Relaxed point defects in BiOBr (P4/nmm)

Each is one defect in a periodic cell, named by the atoms that it adds and removes. Nearby atoms may have rearranged, and its site needn't be the most stable one. Unless it was free, the lattice is the bulk crystal's, which may come from another functional.

O in place of one Bi atom (Bi15Br16O17, charge -2, atomic moments summing to 0.8 μB), loosely relaxed in r2SCAN+rVV10:
48
Lattice="-7.8382 -7.8382 0 7.8382 -7.8382 0 0 -7.8382 8.1608" pbc="T T T"
O 2.901 -6.911 0.008
O 0.923 -4.927 -0.001
O 4.858 -4.919 0.006
O 2.919 -2.99 0.006
Bi 0.898 -10.892 1.162
Bi 4.91 -10.762 1.175
Bi -3.142 -6.902 1.201
Bi 0.935 -6.898 1.247
Bi 4.991 -6.888 1.241
Bi 0.946 -2.861 1.213
Bi -2.984 -10.813 1.276
O 2.908 -13.296 2.019
Br -1.034 -16.705 2.705
Br -1 -12.792 2.712
Br -4.951 -8.849 2.705
Br -4.963 -12.784 2.78
Br -1.021 -8.852 2.777
Br 2.882 -8.79 2.77
Br -1.067 -4.955 2.788
Br 3.19 -12.309 3.467
Br 0.933 -18.581 5.281
Br 4.797 -14.79 5.296
Br -2.891 -14.728 5.277
Br 0.958 -14.738 5.335
Br 0.915 -10.875 5.257
Br -2.993 -10.817 5.335
Br 0.929 -6.89 5.302
Br 4.861 -10.787 5.351
Bi -0.967 -20.683 6.941
Bi -4.993 -16.65 6.921
Bi -1.028 -16.668 6.93
Bi 2.898 -16.71 6.903
Bi -4.991 -12.806 6.924
Bi -1.051 -12.79 6.91
Bi -0.974 -8.795 6.911
Bi 2.892 -12.805 6.998
O 0.931 -20.475 8.014
O -4.807 -14.747 7.979
O 6.696 -14.745 8.025
O 0.938 -9.008 7.997
O -2.986 -16.723 8.145
O 4.86 -16.712 8.13
O -1.027 -14.741 8.143
O -2.973 -12.76 8.136
O -1.042 -10.816 8.133
O -1.034 -18.638 8.158
O 2.914 -18.65 8.154
O 0.923 -16.714 8.154

O in place of one Bi atom (Bi15Br16O17, charge -4, atomic moments summing to 0.8 μB), loosely relaxed in r2SCAN+rVV10:
48
Lattice="-7.8382 -7.8382 0 7.8382 -7.8382 0 0 -7.8382 8.1608" pbc="T T T"
O -1.062 -10.856 0.011
O 2.97 -10.901 0.091
Bi -2.977 -10.794 1.218
Bi 4.95 -10.801 1.245
Bi -3.018 -6.877 1.216
Bi 0.974 -6.929 1.198
Bi 4.965 -6.879 1.2
Bi 0.988 -2.832 1.188
Bi 0.991 -11.334 1.461
O 1.179 -13.197 2.457
Br -0.963 -16.652 2.689
Br -4.915 -8.802 2.686
Br -4.969 -12.766 2.782
Br -1.36 -12.685 2.844
Br -1.01 -8.837 2.772
Br 2.951 -8.848 2.772
Br -0.879 -4.919 2.788
Br 3.473 -12.674 2.999
Br 0.983 -18.535 5.245
Br 0.982 -10.862 5.229
Br 4.814 -14.8 5.3
Br -2.862 -14.743 5.28
Br 0.993 -14.741 5.336
Br 4.921 -10.729 5.346
Br 0.976 -6.898 5.279
Br -2.961 -10.786 5.352
Bi -1.002 -20.615 6.889
Bi -4.943 -16.598 6.922
Bi -4.926 -12.786 6.916
Bi -0.972 -12.772 6.906
Bi 2.905 -12.772 6.894
Bi -0.956 -8.767 6.923
Bi -0.951 -16.745 6.966
Bi 2.878 -16.743 6.985
O 0.939 -20.48 7.881
O -4.754 -14.679 8.039
O 6.693 -14.688 8.021
O 0.975 -8.94 8.001
O -2.945 -16.685 8.138
O 4.882 -16.712 8.143
O 0.969 -16.634 8.132
O -0.977 -14.714 8.135
O 2.94 -14.729 8.124
O 0.986 -12.776 8.119
O -2.886 -12.741 8.149
O 4.828 -12.747 8.138
O -0.956 -10.812 8.11
O 2.928 -10.803 8.099

Br in place of one O atom (Bi16Br17O15, charge +1), loosely relaxed in r2SCAN+rVV10:
48
Lattice="-7.8382 -7.8382 0 7.8382 -7.8382 0 0 -7.8382 8.1608" pbc="T T T"
O 0.922 -12.697 0.01
O -2.88 -8.862 0.011
Br -4.872 -6.856 0.003
O -1.002 -14.699 0.052
O -0.95 -6.849 0.063
Bi 0.999 -10.801 1.203
Bi 4.893 -10.799 1.206
Bi -2.946 -10.748 1.203
Bi 0.999 -2.905 1.204
Bi 4.843 -6.862 1.267
Bi 1.055 -6.85 1.268
Bi 0.675 -14.66 1.523
Bi -2.604 -6.88 1.557
Br -0.999 -16.663 2.839
Br -4.897 -12.757 2.808
Br 2.931 -12.718 2.805
Br -4.897 -8.837 2.811
Br 2.938 -8.794 2.804
Br -1.008 -12.728 2.861
Br -0.945 -8.832 2.863
Br -0.947 -4.888 2.851
Br 0.973 -18.586 5.304
Br -2.917 -14.687 5.344
Br 1.005 -14.692 5.346
Br 4.881 -14.691 5.346
Br -2.922 -10.758 5.291
Br 0.972 -10.805 5.29
Br 4.92 -10.79 5.304
Br 0.974 -6.854 5.347
Bi -4.936 -16.968 6.621
Bi -4.873 -12.42 6.622
Bi -0.951 -20.584 6.944
Bi -1.015 -16.641 6.948
Bi 2.929 -16.587 6.877
Bi 2.945 -12.797 6.879
Bi -1.006 -12.747 6.948
Bi -0.955 -8.801 6.944
O 2.938 -18.583 8.098
O -2.899 -12.666 8.137
O 2.948 -10.803 8.098
O 0.944 -8.874 8.129
O -0.972 -18.614 8.157
O 0.992 -16.634 8.154
O 4.88 -16.643 8.151
O 2.946 -14.693 8.156
O 4.888 -12.751 8.153
O 0.998 -12.746 8.153
O -0.973 -10.773 8.159

Br in place of one Bi atom (Bi15Br17O16, charge +2), loosely relaxed in r2SCAN+rVV10:
48
Lattice="-7.8382 -7.8382 0 7.8382 -7.8382 0 0 -7.8382 8.1608" pbc="T T T"
O -0.95 -10.792 0.001
O -2.956 -8.785 0
O -0.954 -2.922 0.003
O 0.983 -8.808 0.072
O -0.972 -6.855 0.082
O 2.944 -6.856 0.079
O 0.983 -4.904 0.07
Br 0.98 -14.689 0.426
Bi -2.929 -10.77 1.308
Bi 0.998 -10.799 1.316
Bi 4.909 -10.781 1.307
Bi -2.961 -6.854 1.325
Bi 0.984 -6.853 1.319
Bi 4.934 -6.853 1.304
Bi 0.997 -2.902 1.312
Br -1.007 -16.678 2.791
Br -4.89 -12.723 2.825
Br -1.004 -12.711 2.789
Br 2.962 -12.706 2.768
Br -4.884 -8.846 2.767
Br -1.002 -8.838 2.822
Br 2.949 -8.833 2.825
Br -1.007 -4.88 2.82
Br 0.988 -18.622 5.389
Br -2.95 -14.695 5.369
Br 0.985 -14.696 5.395
Br 4.925 -14.696 5.381
Br -2.931 -10.786 5.369
Br 0.99 -10.768 5.388
Br 4.91 -10.768 5.37
Br 1.003 -6.863 5.379
Bi -1.096 -20.457 6.818
Bi -4.79 -16.765 6.829
Bi -4.786 -12.622 6.826
Bi -1.094 -8.932 6.824
Bi -0.943 -16.613 6.969
Bi 2.9 -16.611 6.96
Bi -0.941 -12.774 6.969
Bi 2.898 -12.777 6.959
O -0.904 -22.534 8.127
O 0.975 -20.659 8.126
O -6.863 -16.581 8.122
O -4.984 -14.697 8.13
O 2.914 -18.626 8.157
O 4.917 -16.624 8.155
O -2.958 -12.767 8.158
O 4.919 -12.766 8.153
O 2.917 -10.764 8.158

Br in place of one Bi atom (Bi15Br17O16, charge -2), loosely relaxed in r2SCAN+rVV10:
48
Lattice="-7.8382 -7.8382 0 7.8382 -7.8382 0 0 -7.8382 8.1608" pbc="T T T"
O -2.934 -12.706 0.039
O -4.87 -10.765 0.035
O -1.007 -10.782 0.039
O -2.951 -8.84 0.029
Bi -2.939 -10.769 1.201
Bi 1.051 -10.821 1.182
Bi 4.907 -10.781 1.228
Bi 0.979 -6.853 1.221
Bi 4.948 -6.924 1.184
Bi -2.992 -6.794 1.182
Bi 0.92 -2.88 1.182
Br 0.985 -14.68 2.286
Br -5.074 -8.645 2.749
Br -0.79 -12.924 2.751
Br -4.912 -12.748 2.79
Br 3.214 -12.461 2.844
Br -0.97 -8.815 2.793
Br 2.91 -8.782 2.777
Br -0.948 -4.935 2.768
Br -1.242 -16.93 2.85
Br -2.933 -10.776 5.244
Br 0.97 -18.54 5.287
Br -2.852 -14.704 5.283
Br 4.824 -14.666 5.288
Br 1.004 -10.867 5.285
Br 0.985 -6.86 5.31
Br 4.901 -10.772 5.457
Br 0.989 -14.705 5.564
Bi -1.006 -16.679 6.928
Bi 2.954 -16.666 6.89
Bi -4.956 -16.597 6.946
Bi -4.956 -12.782 6.901
Bi -0.989 -12.723 6.888
Bi 2.963 -12.71 6.931
Bi -0.931 -8.76 6.902
Bi -0.927 -20.625 6.952
O 0.991 -20.413 8.017
O -4.743 -14.68 8.017
O 6.702 -14.706 8.021
O 0.965 -8.968 8.016
O 2.958 -18.603 8.113
O 0.985 -16.683 8.147
O 4.891 -16.667 8.109
O -2.927 -12.726 8.107
O -0.984 -10.788 8.106
O -0.999 -14.695 8.153
O 2.97 -14.703 8.153
O 0.975 -12.715 8.151

Br in place of one Bi atom (Bi15Br17O16, charge -4), loosely relaxed in r2SCAN+rVV10:
48
Lattice="-7.8382 -7.8382 0 7.8382 -7.8382 0 0 -7.8382 8.1608" pbc="T T T"
O 2.932 -10.781 0.02
O 0.961 -8.851 0.04
O -0.969 -6.864 0
O 0.964 -4.893 0.025
O 2.93 -2.957 0.005
O -2.831 -12.733 0.052
O 5.005 -8.836 0.052
O 2.922 -6.861 0.073
Bi 0.968 -10.886 1.203
Bi 4.901 -10.82 1.246
Bi -2.947 -10.743 1.242
Bi -3.075 -6.861 1.185
Bi 0.969 -2.851 1.197
Bi 1.026 -6.865 1.281
Bi -2.212 -14.688 1.394
Br 0.475 -14.649 1.981
Br -4.823 -8.891 2.735
Br -4.928 -12.731 2.76
Br 3.057 -12.669 2.758
Br -0.999 -8.754 2.795
Br 2.919 -8.836 2.757
Br -0.99 -4.975 2.798
Br -1.256 -17.12 3.007
Br -1.338 -12.245 3.057
Br 1.034 -18.518 5.285
Br -2.881 -14.712 5.257
Br 4.744 -14.71 5.25
Br 1.038 -10.885 5.285
Br 1.008 -6.859 5.252
Br 1.004 -14.709 5.451
Br 4.803 -10.813 5.453
Br -3.058 -10.731 5.467
Bi -0.966 -20.543 6.823
Bi -0.967 -8.861 6.831
Bi -4.977 -16.617 6.919
Bi -0.967 -16.643 6.936
Bi -4.97 -12.78 6.912
Bi -0.965 -12.768 6.931
Bi 3.008 -16.601 7.045
Bi 3.003 -12.811 7.035
O 6.693 -14.703 7.697
O 0.931 -20.372 7.928
O -4.809 -14.697 8.007
O 0.927 -9.016 7.953
O -0.999 -18.576 8.144
O -2.947 -16.632 8.105
O -2.942 -12.769 8.106
O -0.995 -10.837 8.135

Br in place of one Bi atom (Bi15Br17O16, charge +1, atomic moments summing to 0.8 μB), loosely relaxed in r2SCAN+rVV10:
48
Lattice="-7.8382 -7.8382 0 7.8382 -7.8382 0 0 -7.8382 8.1608" pbc="T T T"
O -0.96 -10.784 0.008
O 2.925 -10.783 0.006
O -2.948 -8.796 0.007
O 4.907 -8.799 0
O -2.947 -4.917 0.005
O -0.962 -2.93 0.009
O 2.927 -2.932 0.006
O 0.981 -8.809 0.071
O -0.971 -6.856 0.081
O 2.941 -6.856 0.074
O 0.98 -4.902 0.069
Br 0.981 -14.689 0.37
Bi -2.932 -10.775 1.312
Bi 0.992 -10.823 1.32
Bi 4.906 -10.776 1.312
Bi -2.982 -6.855 1.325
Bi 0.986 -6.854 1.322
Bi 4.952 -6.855 1.312
Bi 0.993 -2.884 1.319
Br -0.992 -16.671 2.774
Br -4.886 -12.724 2.82
Br -0.992 -12.721 2.773
Br 2.951 -12.722 2.769
Br -4.887 -8.829 2.771
Br -0.996 -8.835 2.821
Br 2.95 -8.832 2.82
Br -1.002 -4.88 2.82
Br 0.998 -6.857 5.319
Br 0.989 -18.61 5.384
Br -2.931 -14.697 5.382
Br 0.988 -14.696 5.387
Br 4.905 -14.695 5.376
Br -2.931 -10.781 5.372
Br 0.988 -10.781 5.381
Br 4.905 -10.771 5.37
Bi -1.092 -20.466 6.836
Bi -4.799 -16.758 6.845
Bi -4.792 -12.63 6.839
Bi -1.085 -8.923 6.841
Bi -0.945 -16.616 6.976
Bi 2.9 -16.617 6.971
Bi -0.944 -12.773 6.974
Bi 2.899 -12.772 6.97
O 0.979 -20.6 8.122
O -4.926 -14.693 8.13
O 6.879 -14.693 8.119
O 0.979 -8.797 8.121
O 4.907 -12.753 8.159

Br in place of one Bi atom (Bi15Br17O16, charge -1, atomic moments summing to 0.8 μB), relaxed in r2SCAN+rVV10:
48
Lattice="-7.8382 -7.8382 0 7.8382 -7.8382 0 0 -7.8382 8.1608" pbc="T T T"
O -2.933 -12.699 0.018
O -4.863 -10.765 0.016
O -1.009 -10.778 0.017
O -2.948 -8.844 0.009
Bi -2.937 -10.772 1.184
Bi 1.019 -10.79 1.173
Bi 4.905 -10.779 1.209
Bi 0.985 -6.854 1.22
Bi 4.919 -6.894 1.173
Bi -2.953 -6.823 1.168
Bi 0.948 -2.917 1.17
Br 1.002 -14.687 2.333
Br -1.094 -16.774 2.836
Br -0.801 -12.911 2.769
Br -4.914 -12.746 2.787
Br -0.977 -8.811 2.786
Br 2.918 -8.794 2.783
Br -5.057 -8.659 2.779
Br -0.959 -4.914 2.776
Br 3.069 -12.611 2.862
Br -2.934 -10.774 5.247
Br 0.982 -18.536 5.298
Br -2.851 -14.693 5.291
Br 4.822 -14.688 5.302
Br 0.985 -10.868 5.293
Br 0.98 -6.858 5.322
Br 4.905 -10.769 5.356
Br 0.983 -14.699 5.574
Bi -0.918 -20.638 6.94
Bi -1.004 -16.679 6.9
Bi 2.961 -16.676 6.884
Bi -4.968 -16.588 6.935
Bi -4.965 -12.796 6.915
Bi -1.002 -12.713 6.881
Bi 2.965 -12.71 6.904
Bi -0.923 -8.753 6.913
O 0.986 -20.416 8.042
O -4.745 -14.686 8.041
O 6.702 -14.703 8.041
O 0.969 -8.973 8.034
O 2.972 -18.61 8.144
O 0.984 -16.679 8.137
O 4.892 -16.686 8.141
O -0.997 -14.694 8.141
O 2.969 -14.698 8.141
O -2.936 -12.71 8.136
O 0.977 -12.712 8.137
O -1.005 -10.785 8.137

Br in place of one Bi atom (Bi15Br17O16, charge -3, atomic moments summing to 0.8 μB), loosely relaxed in r2SCAN+rVV10:
48
Lattice="-7.8382 -7.8382 0 7.8382 -7.8382 0 0 -7.8382 8.1608" pbc="T T T"
O -2.942 -12.717 0.01
O -4.877 -10.779 0.013
O -0.994 -10.772 0.014
O -2.939 -8.832 0.011
O 0.981 -8.84 0.003
O -1.001 -6.855 0.011
O 2.969 -6.86 0.007
O 0.976 -4.877 0.004
Bi 1.012 -10.868 1.199
Bi 4.907 -10.779 1.245
Bi 0.981 -6.854 1.231
Bi 4.997 -6.882 1.198
Bi -3.034 -6.833 1.197
Bi 0.962 -2.841 1.197
Bi -2.934 -10.775 1.258
Br 0.991 -14.69 2.116
Br -4.924 -12.761 2.786
Br -1.075 -12.639 2.798
Br -4.8 -8.924 2.803
Br -0.958 -8.799 2.789
Br 2.909 -8.778 2.776
Br -0.95 -4.928 2.778
Br -1.217 -16.901 2.855
Br 3.187 -12.483 2.863
Br 0.973 -18.532 5.274
Br -2.848 -14.707 5.275
Br 4.81 -14.679 5.273
Br 0.999 -10.872 5.278
Br -2.934 -10.779 5.341
Br 0.982 -6.855 5.3
Br 4.905 -10.769 5.44
Br 0.982 -14.693 5.504
Bi -0.94 -20.612 6.933
Bi -0.997 -16.67 6.939
Bi 2.948 -16.663 6.914
Bi -4.938 -16.615 6.929
Bi -4.94 -12.775 6.9
Bi -0.989 -12.726 6.913
Bi 2.956 -12.719 6.94
Bi -0.938 -8.774 6.901
O 0.985 -20.403 7.982
O -4.73 -14.69 7.982
O 6.692 -14.699 7.983
O 0.976 -8.982 7.982
O 2.947 -18.606 8.13
O 4.893 -16.657 8.123
O -2.934 -12.735 8.127
O -0.976 -10.783 8.125

Bi in place of one O atom (Bi17Br16O15, charge +1), loosely relaxed in r2SCAN+rVV10:
48
Lattice="-7.8382 -7.8382 0 7.8382 -7.8382 0 0 -7.8382 8.1608" pbc="T T T"
O -0.922 -14.693 0.044
O 4.879 -8.801 0.015
O 4.879 -4.908 0.016
Bi -3.712 -6.857 0.067
O 2.895 -6.855 0.06
Bi 1.178 -14.697 1.242
Bi -2.952 -10.827 1.179
Bi 0.955 -10.764 1.181
Bi 4.89 -10.716 1.179
Bi 0.892 -6.857 1.193
Bi 0.958 -2.943 1.182
Bi 4.951 -6.856 1.336
Br -1.014 -16.744 2.74
Br -1.014 -12.637 2.737
Br -4.951 -12.728 2.767
Br -0.964 -8.865 2.837
Br 2.884 -8.822 2.763
Br -0.966 -4.852 2.841
Bi -2.972 -6.862 2.868
Br 2.857 -12.644 2.959
Br -4.971 -8.888 2.951
Br -2.832 -14.691 5.031
Br 0.916 -18.574 5.277
Br 0.974 -14.697 5.286
Br 4.862 -10.873 5.258
Br 0.918 -10.819 5.274
Br -2.979 -10.681 5.265
Br 0.951 -6.847 5.352
Br 4.91 -14.695 5.754
Bi -4.968 -12.37 6.566
Bi 2.871 -9.181 6.558
Bi -1.04 -16.609 6.85
Bi 2.872 -16.574 6.944
Bi -1.039 -12.776 6.854
Bi 2.871 -12.815 6.941
Bi -0.93 -20.599 6.991
Bi -0.931 -8.789 6.994
O -3.05 -16.914 7.914
O -3.049 -12.473 7.921
O -0.943 -14.695 8.023
O 1.044 -20.526 8.1
O 2.86 -18.533 8.073
O 0.917 -16.646 8.126
O 0.918 -12.741 8.128
O 2.861 -10.854 8.069
O 1.045 -8.861 8.096
O -0.976 -18.608 8.155
O -0.975 -10.779 8.156

Bi in place of one O atom (Bi17Br16O15, charge +3), loosely relaxed in r2SCAN+rVV10:
48
Lattice="-7.8382 -7.8382 0 7.8382 -7.8382 0 0 -7.8382 8.1608" pbc="T T T"
O -0.904 -14.696 0.041
Bi 1.562 -14.697 0.905
Bi 4.892 -10.853 1.14
Bi -2.947 -10.699 1.14
Bi 1.062 -10.703 1.123
Bi 4.788 -6.859 1.082
Bi 1.061 -3.012 1.125
Bi 1.04 -6.858 1.151
Bi -2.707 -6.857 1.254
Br -4.828 -12.763 2.707
Br 2.939 -12.735 2.734
Br -4.898 -8.816 2.736
Br 3.01 -8.793 2.706
Br -0.974 -8.664 2.721
Br -0.971 -5.05 2.725
Br -0.947 -17.381 2.969
Br -0.947 -12.01 2.967
Bi -0.515 -14.699 3.127
Br 1.091 -18.687 5.281
Br -2.897 -14.694 5.285
Br 1.08 -14.696 5.307
Br 4.953 -14.697 5.305
Br -2.976 -10.758 5.305
Br 4.861 -10.795 5.305
Br 1.09 -10.706 5.28
Br 1.044 -6.86 5.343
Bi -4.894 -16.856 6.647
Bi -4.894 -12.535 6.645
Bi 3.05 -16.676 6.785
Bi 3.049 -12.716 6.786
Bi -0.913 -20.642 6.916
Bi -0.984 -16.698 6.886
Bi -0.983 -12.693 6.887
Bi -0.912 -8.751 6.915
O 2.996 -18.582 8.013
O 1.02 -16.624 8.018
O 2.984 -14.696 8.019
O 1.021 -12.769 8.02
O 2.994 -10.809 8.013
O 1.058 -20.489 8.062
O -0.959 -18.594 8.104
O 4.932 -16.66 8.107
O -2.949 -16.61 8.057
O -0.928 -14.696 8.084
O -2.948 -12.781 8.057
O 4.932 -12.732 8.108
O -0.958 -10.799 8.104
O 1.057 -8.904 8.062

Bi in place of one O atom (Bi17Br16O15, charge +5), loosely relaxed in r2SCAN+rVV10:
48
Lattice="-7.8382 -7.8382 0 7.8382 -7.8382 0 0 -7.8382 8.1608" pbc="T T T"
O -0.95 -10.815 0.011
O 4.864 -8.813 0.044
O 2.94 -6.861 0.023
O -0.935 -2.885 0.007
O 0.959 -12.866 0.076
O -2.963 -12.756 0.062
O -0.993 -14.723 0.308
Bi 1.088 -10.792 1.167
Bi 4.882 -10.844 1.159
Bi -2.952 -10.706 1.167
Bi 1.09 -2.917 1.168
Bi -2.61 -6.866 1.319
Bi 1.037 -6.853 1.286
Bi 4.788 -6.876 1.332
Bi 0.441 -14.676 2.514
Br 2.922 -12.834 2.685
Br -4.924 -8.705 2.678
Br -4.939 -12.665 2.812
Br 2.897 -8.88 2.812
Br -1 -8.71 2.79
Br -0.995 -4.98 2.78
Br -1.119 -16.825 3.033
Br -1.141 -12.561 3.048
Br 4.97 -10.992 5.198
Br -2.858 -10.528 5.165
Br 1.014 -18.614 5.301
Br 0.961 -14.693 5.292
Br 1.026 -10.786 5.278
Br -2.941 -14.689 5.367
Br 4.933 -14.695 5.386
Br 1.097 -6.831 5.434
Bi -4.558 -12.243 6.31
Bi 3.209 -9.311 6.353
Bi -0.913 -16.701 6.925
Bi 2.974 -16.573 6.905
Bi 3 -12.833 6.905
Bi -0.888 -12.691 6.928
Bi -0.989 -20.68 7.085
Bi -0.979 -8.707 7.076
O 2.977 -18.602 8.003
O -2.931 -16.672 8.029
Bi -5.75 -14.665 8.015
O -2.926 -12.691 7.991
O 2.991 -10.805 8.011
O 1.011 -16.652 8.15
O -6.783 -16.55 8.123
O -0.876 -14.689 8.126
O 1.021 -12.734 8.152

Bi in place of one O atom (Bi17Br16O15, charge -1), loosely relaxed in r2SCAN+rVV10:
48
Lattice="-7.8382 -7.8382 0 7.8382 -7.8382 0 0 -7.8382 8.1608" pbc="T T T"
O -0.982 -10.782 0.004
O 0.955 -8.754 0.018
Bi -4.841 -6.884 0.018
O 4.912 -4.961 0.011
O -0.984 -14.787 0.108
O -0.961 -6.746 0.135
O 0.733 -12.737 0.268
O -2.632 -8.807 0.356
Bi 4.863 -10.815 1.116
Bi 1.03 -2.886 1.109
Bi -2.944 -10.781 1.25
Bi 0.992 -10.775 1.233
Bi 4.875 -6.91 1.27
Bi 1.031 -6.793 1.267
Bi 0.691 -14.492 1.705
Bi -2.592 -7.056 1.781
Br -1.03 -16.798 2.77
Br -4.927 -12.734 2.811
Br 2.97 -8.816 2.805
Br -0.901 -4.772 2.797
Br 2.909 -12.671 2.878
Br -1.259 -12.61 2.924
Br -4.882 -8.854 2.905
Br -0.696 -8.967 2.969
Br 0.834 -11.061 5.209
Br -2.811 -10.506 5.217
Br -2.901 -14.658 5.256
Br 0.981 -14.728 5.348
Br 4.897 -14.668 5.326
Br 0.941 -6.858 5.264
Br 0.848 -18.541 5.372
Br 5.027 -10.82 5.368
Bi -4.717 -12.447 6.428
Bi 2.722 -9.122 6.399
Bi 2.881 -16.629 6.872
Bi 2.993 -12.769 6.875
Bi -0.984 -12.739 6.91
Bi -0.988 -8.808 6.902
Bi -0.942 -20.606 7.024
Bi -1.028 -16.608 7.05
O -2.949 -12.455 7.843
O 0.976 -9.071 7.841
O 2.843 -18.596 8.041
O 3.039 -10.777 8.026
O 4.84 -16.673 8.128
O 1.048 -12.716 8.13
O -0.97 -10.781 8.143
O 2.95 -14.696 8.151

Bi in place of one O atom (Bi17Br16O15, charge +2, atomic moments summing to 0.8 μB), relaxed in r2SCAN+rVV10:
48
Lattice="-7.8382 -7.8382 0 7.8382 -7.8382 0 0 -7.8382 8.1608" pbc="T T T"
O -0.953 -14.694 0.038
O 4.871 -8.815 0.005
O 4.871 -4.895 0.006
O 2.877 -6.855 0.054
Bi -3.651 -6.856 0.192
Bi 0.96 -14.694 1.246
Bi -2.958 -10.812 1.163
Bi 0.965 -10.784 1.174
Bi 4.88 -10.736 1.162
Bi 0.886 -6.856 1.194
Bi 0.965 -2.926 1.175
Bi 4.873 -6.855 1.308
Br -0.98 -16.688 2.748
Br -0.979 -12.699 2.748
Br -4.933 -12.731 2.766
Br 2.907 -8.818 2.766
Br 2.913 -12.719 2.882
Br -0.932 -8.897 2.878
Br -4.925 -8.83 2.885
Br -0.931 -4.817 2.878
Bi -2.836 -6.856 2.959
Br -2.896 -14.693 5.16
Br 4.853 -10.862 5.239
Br -2.983 -10.689 5.239
Br 0.942 -18.565 5.253
Br 0.989 -14.692 5.291
Br 0.942 -10.823 5.253
Br 0.952 -6.854 5.35
Br 4.889 -14.692 5.795
Bi -4.975 -16.98 6.552
Bi -4.975 -12.407 6.552
Bi -1.019 -16.609 6.834
Bi -1.019 -12.777 6.835
Bi 2.857 -16.594 6.933
Bi 2.856 -12.792 6.934
Bi -0.944 -20.568 6.97
Bi -0.944 -8.819 6.969
O -3.025 -16.854 7.909
O -3.025 -12.534 7.91
O -1.02 -14.693 8.029
O 1.027 -20.556 8.099
O -0.972 -18.606 8.145
O 2.87 -18.565 8.063
O 0.914 -16.642 8.132
O 0.914 -12.744 8.133
O -0.972 -10.78 8.146
O 2.87 -10.821 8.064
O 1.026 -8.831 8.099

Bi in place of one O atom (Bi17Br16O15, charge +4, atomic moments summing to 0.8 μB), loosely relaxed in r2SCAN+rVV10:
48
Lattice="-7.8382 -7.8382 0 7.8382 -7.8382 0 0 -7.8382 8.1608" pbc="T T T"
O -0.937 -6.855 0.026
O 3.033 -6.855 0.049
Bi -6.424 -6.855 0.179
Bi 1.025 -10.723 1.138
Bi 1.025 -2.989 1.137
Bi 4.919 -10.81 1.185
Bi -2.917 -10.739 1.183
Bi -2.706 -6.854 1.328
Bi 1.067 -6.857 1.288
Bi 4.941 -6.856 1.254
Br -4.832 -12.756 2.753
Br 2.912 -12.785 2.783
Br -4.926 -8.766 2.782
Br 3.005 -8.792 2.75
Br -0.999 -8.745 2.78
Br -0.996 -4.963 2.784
Br -1.026 -16.798 2.906
Br -1.027 -12.59 2.904
Bi 0.769 -14.692 3.071
Br 1.066 -18.543 5.24
Br 1.068 -10.844 5.244
Br 4.92 -10.823 5.238
Br -2.923 -10.726 5.238
Br 4.928 -14.694 5.331
Br 1.071 -6.854 5.319
Br -2.899 -14.694 5.36
Br 1.025 -14.692 5.764
Bi -4.812 -17.022 6.531
Bi -4.814 -12.367 6.53
Bi -0.985 -20.532 6.813
Bi -0.983 -8.856 6.812
Bi -1.022 -16.656 6.937
Bi 3.048 -16.6 6.925
Bi 3.048 -12.785 6.925
Bi -1.021 -12.731 6.937
O 1.035 -20.369 7.9
O 1.035 -9.018 7.902
O -0.767 -22.532 8.023
O -0.996 -18.587 8.133
O 3.027 -18.558 8.072
O -3 -16.616 8.1
O 1.02 -16.639 8.132
O -2.998 -12.77 8.1
O 1.02 -12.749 8.134
O -0.997 -10.799 8.134
O 3.027 -10.829 8.075
O -2.842 -20.594 8.154
O 4.997 -16.631 8.152

Bi in place of one Br atom (Bi17Br15O16, charge +2), relaxed in r2SCAN+rVV10:
48
Lattice="-7.8382 -7.8382 0 7.8382 -7.8382 0 0 -7.8382 8.1608" pbc="T T T"
O -2.932 -12.73 0.025
O -4.874 -10.777 0.033
O -0.987 -10.786 0.029
O 2.963 -10.777 0.034
O -2.942 -8.843 0.035
O 0.977 -8.816 0.025
O 4.905 -8.825 0.026
O -0.976 -6.858 0.027
O 2.938 -6.858 0.031
O -2.944 -4.873 0.037
O 0.977 -4.9 0.023
O -0.989 -2.93 0.03
Bi 1.002 -14.7 0.997
Bi 0.99 -10.748 1.248
Bi -2.906 -6.86 1.25
Bi 0.99 -2.967 1.248
Bi -2.937 -10.772 1.251
Bi 4.906 -10.78 1.252
Bi 0.979 -6.859 1.325
Bi 4.871 -6.859 1.25
Br -4.905 -12.749 2.817
Br -0.976 -8.818 2.819
Br 2.93 -8.809 2.819
Br -0.975 -4.905 2.82
Br -4.921 -8.812 2.937
Br -0.971 -16.624 3.001
Br -0.967 -12.77 3.018
Br 2.913 -12.746 2.952
Bi 0.934 -14.679 4.101
Br 0.992 -18.586 5.381
Br -2.914 -14.696 5.397
Br 4.875 -14.695 5.374
Br -2.939 -10.768 5.404
Br 0.99 -10.801 5.383
Br 4.904 -10.783 5.404
Br 0.992 -6.859 5.385
Bi -0.995 -20.563 6.869
Bi -4.88 -16.675 6.859
Bi -4.879 -12.719 6.862
Bi -0.995 -8.83 6.867
Bi -1 -16.68 6.972
Bi 2.959 -16.674 6.974
Bi -1 -12.716 6.973
Bi 2.957 -12.723 6.974
O 0.983 -20.517 8.108
O -4.819 -14.696 8.091
O 6.822 -14.696 8.125
O 0.982 -8.876 8.105
